Relaxed structures: Fm-3m PbS(100) on I-42d MgSiAs2(110)

8 cells of PbS(100) on 3 of MgSiAs2(110), with [01-1] along [1-10]; the film is strained by −0.7% and −4.8% in the plane and +0.9% along its normal. The learned potential PET-MAD placed the film on the substrate, for up to three pairs of terminations. DFT then relaxed up to 6 Å on each side of the interface, with the rest of the substrate held and the rest of the film rigid, and the same atoms of each slab alone.

The interface (66 As, 33 Mg, 64 Pb, 64 S and 33 Si atoms), relaxed in r2SCAN+rVV10:
260
Lattice="5.1411 6.5733 0 -15.1772 6.5733 0 0 0 60.48" pbc="T T F"
As -12.785 7.2 7.611
As -6.012 7.2 7.611
As 0.76 7.2 7.611
As -8.299 4.167 8.045
As -1.526 4.167 8.045
As -9.93 10.74 8.045
Mg -3.932 3.062 8.396
Mg -12.336 9.635 8.396
Mg -5.563 9.635 8.396
Si -14.68 6.445 8.49
Si -7.908 6.445 8.49
Si -1.135 6.445 8.49
As -0.99 0.911 9.94
As -9.395 7.484 9.94
As -2.622 7.484 9.94
Mg -11.855 6.581 10.028
Mg -5.082 6.581 10.028
Mg 1.69 6.581 10.028
Si -0.794 3.27 10.103
Si -9.198 9.843 10.103
Si -2.426 9.843 10.103
As -5.337 4.006 10.337
As 1.436 4.006 10.337
As -6.968 10.579 10.337
As -8.705 3.976 12.064
As -1.932 3.976 12.064
As -10.336 10.549 12.064
Si -4.179 3.285 12.242
Mg -8.422 6.568 12.22
Mg -1.65 6.568 12.22
Mg 5.123 6.568 12.22
Si -12.584 9.859 12.242
Si -5.811 9.859 12.242
As -12.744 7.508 12.352
As -5.971 7.508 12.352
As 0.802 7.508 12.352
As -5.16 4.227 14.155
As 1.613 4.227 14.155
As -6.792 10.8 14.155
Mg -7.589 3.287 14.306
Mg -0.816 3.287 14.306
Si -11.791 6.573 14.306
Si -5.018 6.573 14.306
Si 1.755 6.573 14.306
Mg -9.22 9.86 14.306
As -1.143 0.703 14.456
As -9.548 7.276 14.456
As -2.775 7.276 14.456
As -12.934 7.276 16.241
As -6.161 7.276 16.241
As 0.612 7.276 16.241
Si 0 0 16.392
Mg -4.202 3.287 16.392
Mg 2.571 3.287 16.392
Si -8.404 6.573 16.392
Si -1.632 6.573 16.392
Mg -5.834 9.86 16.392
As -8.546 4.227 16.542
As -1.774 4.227 16.542
As -10.178 10.8 16.542
As -0.958 0.94 18.328
As -9.362 7.513 18.328
As -2.59 7.513 18.328
Si -7.589 3.287 18.478
Si -0.816 3.287 18.478
Mg -11.791 6.573 18.478
Mg -5.018 6.573 18.478
Mg 1.755 6.573 18.478
Si -9.22 9.86 18.478
As -5.346 3.99 18.629
As 1.427 3.99 18.629
As -6.977 10.563 18.629
As -8.732 3.99 20.414
As -1.959 3.99 20.414
As -10.363 10.563 20.414
Mg 0 0 20.564
Si -4.202 3.287 20.564
Si 2.571 3.287 20.564
Mg -8.404 6.573 20.564
Mg -1.632 6.573 20.564
Si -5.834 9.86 20.564
As -12.749 7.513 20.715
As -5.976 7.513 20.715
As 0.797 7.513 20.715
As -5.16 4.227 22.5
As 1.613 4.227 22.5
As -6.792 10.8 22.5
Mg -7.589 3.287 22.651
Mg -0.816 3.287 22.651
Si -11.791 6.573 22.651
Si -5.018 6.573 22.651
Si 1.755 6.573 22.651
Mg -9.22 9.86 22.651
As -1.143 0.703 22.801
As -9.548 7.276 22.801
As -2.775 7.276 22.801
As -6.174 7.299 24.55
As 0.635 7.233 24.601
As -12.981 7.331 24.556
Mg -4.138 3.237 24.689
Si -1.62 6.544 24.744
Si -8.391 6.553 24.713
Si -0.031 0.023 24.777
Mg 2.527 3.35 24.778
Mg -5.856 9.883 24.783
As -8.557 4.218 24.852
As -10.198 10.821 24.887
As -1.71 4.181 24.952
As -9.366 7.505 26.613
As -2.605 7.506 26.642
Si -7.547 3.269 26.749
Mg -4.974 6.463 26.67
Mg -11.78 6.578 26.688
Si -9.163 9.831 26.748
As -0.899 0.877 26.842
As -5.308 3.92 26.891
Mg 1.736 6.668 26.904
Si -0.846 3.249 26.969
As 1.411 4.043 27.133
As -6.972 10.615 27.065
Si -12.305 9.41 28.429
As -8.769 4.051 28.599
As -6.057 7.374 28.754
As -10.212 10.325 28.803
Si -4.244 3.21 28.852
As -1.99 3.982 28.903
Si -5.758 9.627 28.851
Mg -8.556 6.705 28.992
Mg -1.782 6.667 28.967
Mg -9.692 12.9 29.007
As -12.476 7.31 29.093
As 0.73 7.468 29.144
S -5.195 4.154 30.588
Pb 2.647 5.845 30.883
S -6.003 10.094 30.977
S -2.817 7.382 31.129
Pb -8.224 3.715 31.342
Pb -5.59 6.997 31.407
S -8.748 6.714 31.47
Pb -9.122 9.692 31.646
S -9.495 12.57 31.598
Pb -11.551 6.521 31.793
Pb 0.536 2.261 31.86
Pb -2.48 4.561 31.888
Pb -0.05 8.024 31.957
S -2.341 1.678 32.125
S 0.277 5.205 32.063
S -11.813 9.34 32.054
S 0.557 2.189 34.664
Pb -9.257 12.45 34.723
Pb -8.616 6.705 34.786
Pb -11.739 9.23 34.828
S -8.863 9.594 34.76
Pb -2.307 1.727 34.9
S -8.317 3.849 34.94
S -2.615 4.687 34.864
Pb 0.319 5.096 34.891
S 3.138 5.491 34.947
S -11.466 6.292 34.889
Pb -2.918 7.543 34.92
Pb -6.028 10.014 34.948
Pb -5.481 4.284 34.978
S -5.756 7.13 35.008
S -0.057 7.961 34.987
S -2.313 1.793 37.831
Pb 0.548 2.203 37.831
Pb -8.325 3.847 37.831
S -5.464 4.258 37.831
Pb -2.603 4.668 37.831
S 0.258 5.079 37.831
Pb 3.119 5.49 37.831
Pb -11.477 6.312 37.831
S -8.616 6.723 37.831
Pb -5.755 7.133 37.831
S -2.894 7.544 37.831
Pb -0.033 7.955 37.831
S -11.768 9.188 37.831
Pb -8.907 9.598 37.831
S -6.045 10.009 37.831
S -9.197 12.474 37.831
Pb -2.313 1.793 40.831
S 0.548 2.203 40.831
S -8.325 3.847 40.831
Pb -5.464 4.258 40.831
S -2.603 4.668 40.831
Pb 0.258 5.079 40.831
S 3.119 5.49 40.831
S -11.477 6.312 40.831
Pb -8.616 6.723 40.831
S -5.755 7.133 40.831
Pb -2.894 7.544 40.831
S -0.033 7.955 40.831
Pb -11.768 9.188 40.831
S -8.907 9.598 40.831
Pb -6.045 10.009 40.831
Pb -9.197 12.474 40.831
S -2.313 1.793 43.83
Pb 0.548 2.203 43.83
Pb -8.325 3.847 43.83
S -5.464 4.258 43.83
Pb -2.603 4.668 43.83
S 0.258 5.079 43.83
Pb 3.119 5.49 43.83
Pb -11.477 6.312 43.83
S -8.616 6.723 43.83
Pb -5.755 7.133 43.83
S -2.894 7.544 43.83
Pb -0.033 7.955 43.83
S -11.768 9.188 43.83
Pb -8.907 9.598 43.83
S -6.045 10.009 43.83
S -9.197 12.474 43.83
Pb -2.313 1.793 46.83
S 0.548 2.203 46.83
S -8.325 3.847 46.83
Pb -5.464 4.258 46.83
S -2.603 4.668 46.83
Pb 0.258 5.079 46.83
S 3.119 5.49 46.83
S -11.477 6.312 46.83
Pb -8.616 6.723 46.83
S -5.755 7.133 46.83
Pb -2.894 7.544 46.83
S -0.033 7.955 46.83
Pb -11.768 9.188 46.83
S -8.907 9.598 46.83
Pb -6.045 10.009 46.83
Pb -9.197 12.474 46.83
Pb 0.549 2.201 49.934
Pb -8.325 3.844 49.934
Pb -2.603 4.666 49.934
Pb 3.119 5.487 49.934
Pb -11.477 6.309 49.934
Pb -5.754 7.131 49.934
Pb -0.032 7.952 49.934
Pb -8.906 9.596 49.934
S -2.311 1.787 50.009
S -5.462 4.252 50.009
S 0.26 5.073 50.009
S -8.614 6.717 50.009
S -2.892 7.538 50.009
S -11.766 9.182 50.009
S -6.043 10.003 50.009
S -9.195 12.468 50.009
S 0.555 2.197 52.729
S -8.319 3.841 52.729
S -2.596 4.662 52.729
S 3.126 5.484 52.729
S -11.47 6.306 52.729
S -5.748 7.127 52.729
S -0.026 7.949 52.729
S -8.9 9.592 52.729
Pb -2.308 1.788 52.825
Pb -5.46 4.253 52.825
Pb 0.262 5.074 52.825
Pb -8.612 6.717 52.825
Pb -2.889 7.539 52.825
Pb -11.763 9.182 52.825
Pb -6.041 10.004 52.825
Pb -9.193 12.469 52.825

The strained slab of Fm-3m PbS(100) alone (64 Pb and 64 S atoms), relaxed in r2SCAN+rVV10:
128
Lattice="5.1411 6.5733 0 -15.1772 6.5733 0 0 0 34.56" pbc="T T F"
Pb 0.571 2.16 6.787
Pb -8.303 3.805 6.784
Pb -2.582 4.626 6.785
Pb 3.141 5.449 6.783
Pb -11.454 6.269 6.789
Pb -5.732 7.091 6.784
Pb -0.01 7.912 6.786
Pb -8.884 9.556 6.789
S -2.288 1.751 6.88
S -5.439 4.215 6.881
S 0.282 5.035 6.882
S -8.591 6.681 6.882
S -2.869 7.502 6.88
S -11.743 9.146 6.883
S -6.02 9.965 6.884
S -9.171 12.431 6.882
S 0.575 2.163 9.603
S -8.301 3.806 9.604
S -2.577 4.628 9.602
S 3.146 5.449 9.603
S -11.45 6.269 9.603
S -5.728 7.093 9.603
S -0.006 7.912 9.603
S -8.881 9.558 9.603
Pb -2.288 1.755 9.675
Pb -5.441 4.218 9.675
Pb 0.283 5.041 9.676
Pb -8.591 6.685 9.676
Pb -2.869 7.508 9.676
Pb -11.743 9.149 9.676
Pb -6.021 9.971 9.676
Pb -9.172 12.438 9.676
S -2.291 1.757 12.783
Pb 0.57 2.168 12.783
Pb -8.303 3.811 12.783
S -5.442 4.222 12.783
Pb -2.581 4.633 12.783
S 0.28 5.044 12.783
Pb 3.141 5.454 12.783
Pb -11.455 6.276 12.783
S -8.594 6.687 12.783
Pb -5.733 7.098 12.783
S -2.872 7.509 12.783
Pb -0.011 7.919 12.783
S -11.746 9.152 12.783
Pb -8.884 9.563 12.783
S -6.023 9.974 12.783
S -9.175 12.439 12.783
Pb -2.291 1.757 15.782
S 0.57 2.168 15.782
S -8.303 3.811 15.782
Pb -5.442 4.222 15.782
S -2.581 4.633 15.782
Pb 0.28 5.044 15.782
S 3.141 5.454 15.782
S -11.455 6.276 15.782
Pb -8.594 6.687 15.782
S -5.733 7.098 15.782
Pb -2.872 7.509 15.782
S -0.011 7.919 15.782
Pb -11.746 9.152 15.782
S -8.884 9.563 15.782
Pb -6.023 9.974 15.782
Pb -9.175 12.439 15.782
S -2.291 1.757 18.782
Pb 0.57 2.168 18.782
Pb -8.303 3.811 18.782
S -5.442 4.222 18.782
Pb -2.581 4.633 18.782
S 0.28 5.044 18.782
Pb 3.141 5.454 18.782
Pb -11.455 6.276 18.782
S -8.594 6.687 18.782
Pb -5.733 7.098 18.782
S -2.872 7.509 18.782
Pb -0.011 7.919 18.782
S -11.746 9.152 18.782
Pb -8.884 9.563 18.782
S -6.023 9.974 18.782
S -9.175 12.439 18.782
Pb -2.291 1.757 21.781
S 0.57 2.168 21.781
S -8.303 3.811 21.781
Pb -5.442 4.222 21.781
S -2.581 4.633 21.781
Pb 0.28 5.044 21.781
S 3.141 5.454 21.781
S -11.455 6.276 21.781
Pb -8.594 6.687 21.781
S -5.733 7.098 21.781
Pb -2.872 7.509 21.781
S -0.011 7.919 21.781
Pb -11.746 9.152 21.781
S -8.884 9.563 21.781
Pb -6.023 9.974 21.781
Pb -9.175 12.439 21.781
Pb 0.571 2.165 24.885
Pb -8.303 3.808 24.885
Pb -2.581 4.63 24.885
Pb 3.142 5.452 24.885
Pb -11.454 6.273 24.885
Pb -5.732 7.095 24.885
Pb -0.01 7.917 24.885
Pb -8.884 9.56 24.885
S -2.289 1.751 24.96
S -5.44 4.216 24.96
S 0.282 5.038 24.96
S -8.592 6.681 24.96
S -2.87 7.503 24.96
S -11.743 9.146 24.96
S -6.021 9.968 24.96
S -9.173 12.433 24.96
S 0.577 2.162 27.68
S -8.297 3.805 27.68
S -2.574 4.627 27.68
S 3.148 5.448 27.68
S -11.448 6.27 27.68
S -5.726 7.092 27.68
S -0.004 7.913 27.68
S -8.878 9.556 27.68
Pb -2.286 1.752 27.777
Pb -5.438 4.217 27.777
Pb 0.284 5.038 27.777
Pb -8.589 6.682 27.777
Pb -2.867 7.503 27.777
Pb -11.741 9.147 27.777
Pb -6.019 9.968 27.777
Pb -9.171 12.433 27.777
